Relaxed point defects in BaAc2S4 (I-42d)

Each is one defect in a periodic cell, named by the atoms that it adds and removes. Nearby atoms may have rearranged, and its site needn't be the most stable one. Unless it was free, the lattice is the bulk crystal's, which may come from another functional.

One S vacancy (Ac20Ba10S39), relaxed in r2SCAN+rVV10:
69
Lattice="9.1348 0 -9.088 0 -9.1348 -9.088 4.5674 -4.5674 -31.8082" pbc="T T T"
Ac 11.422 -10.316 -42.033
S 12.998 -7.574 -41.42
Ac 7.951 -11.411 -39.756
Ac 10.318 -6.85 -39.761
S 10.696 -9.836 -39.142
S 5.274 -12.139 -38.106
S 8.433 -12.138 -36.874
S 9.841 -6.128 -36.875
Ba 9.143 -9.139 -36.349
S 6.128 -8.43 -35.835
Ac 5.761 -11.42 -35.22
S 12.152 -3.876 -34.606
Ba 9.137 -4.563 -34.08
S 8.437 -10.685 -33.557
S 9.849 -7.566 -33.565
Ac 6.853 -7.95 -32.946
S 5.275 -10.692 -32.334
S 7.579 -5.268 -31.289
S 10.705 -3.859 -31.275
Ac 7.956 -11.417 -30.675
Ac 10.319 -6.84 -30.663
S 7.569 -8.426 -30.059
S 10.687 -9.839 -30.032
Ba 4.562 -9.141 -29.531
S 3.859 -6.125 -29.014
Ac 6.855 -5.75 -28.399
Ac 11.428 -3.398 -28.398
S 9.851 -6.117 -27.778
Ba 9.132 -9.125 -27.263
S 2.999 -9.961 -26.711
S 6.105 -8.416 -26.748
Ac 3.38 -6.869 -26.134
S 6.15 -5.269 -25.513
Ba 9.172 -4.552 -25.005
S 9.84 -7.57 -24.471
Ac 6.857 -7.938 -23.855
Ac 2.287 -10.272 -23.809
S 3.864 -7.568 -23.241
Ba 4.576 -4.566 -22.726
S 7.591 -5.268 -22.2
S 7.576 -8.425 -20.971
Ba 4.576 -9.136 -20.446
S 3.869 -6.134 -19.936
S 5.282 -3.009 -19.931
Ac 6.846 -5.742 -19.313
S 8.434 -3.007 -18.697
S 3.006 -9.838 -17.658
S 6.128 -8.414 -17.65
Ac 3.386 -6.864 -17.055
Ac 5.781 -2.253 -17.046
S 6.02 -5.233 -16.441
Ba 9.107 -4.571 -15.915
S 8.431 -1.553 -15.385
Ac 6.846 -7.947 -14.765
S 3.86 -7.57 -14.154
S 5.271 -1.562 -14.159
Ba 4.576 -4.559 -13.627
S 1.585 -3.849 -13.165
S 7.574 -5.28 -13.121
Ac 1.189 -6.846 -12.502
Ac 7.952 -2.28 -12.5
S 3.863 -6.124 -10.836
S 5.279 -3.008 -10.837
Ac 2.282 -3.384 -10.236
S 0.705 -6.124 -9.615
Ba 0.001 -9.131 -9.089
S 2.995 -3.858 -7.341
Ac 2.282 -1.187 -5.683
S 1.56 -0.703 -2.796
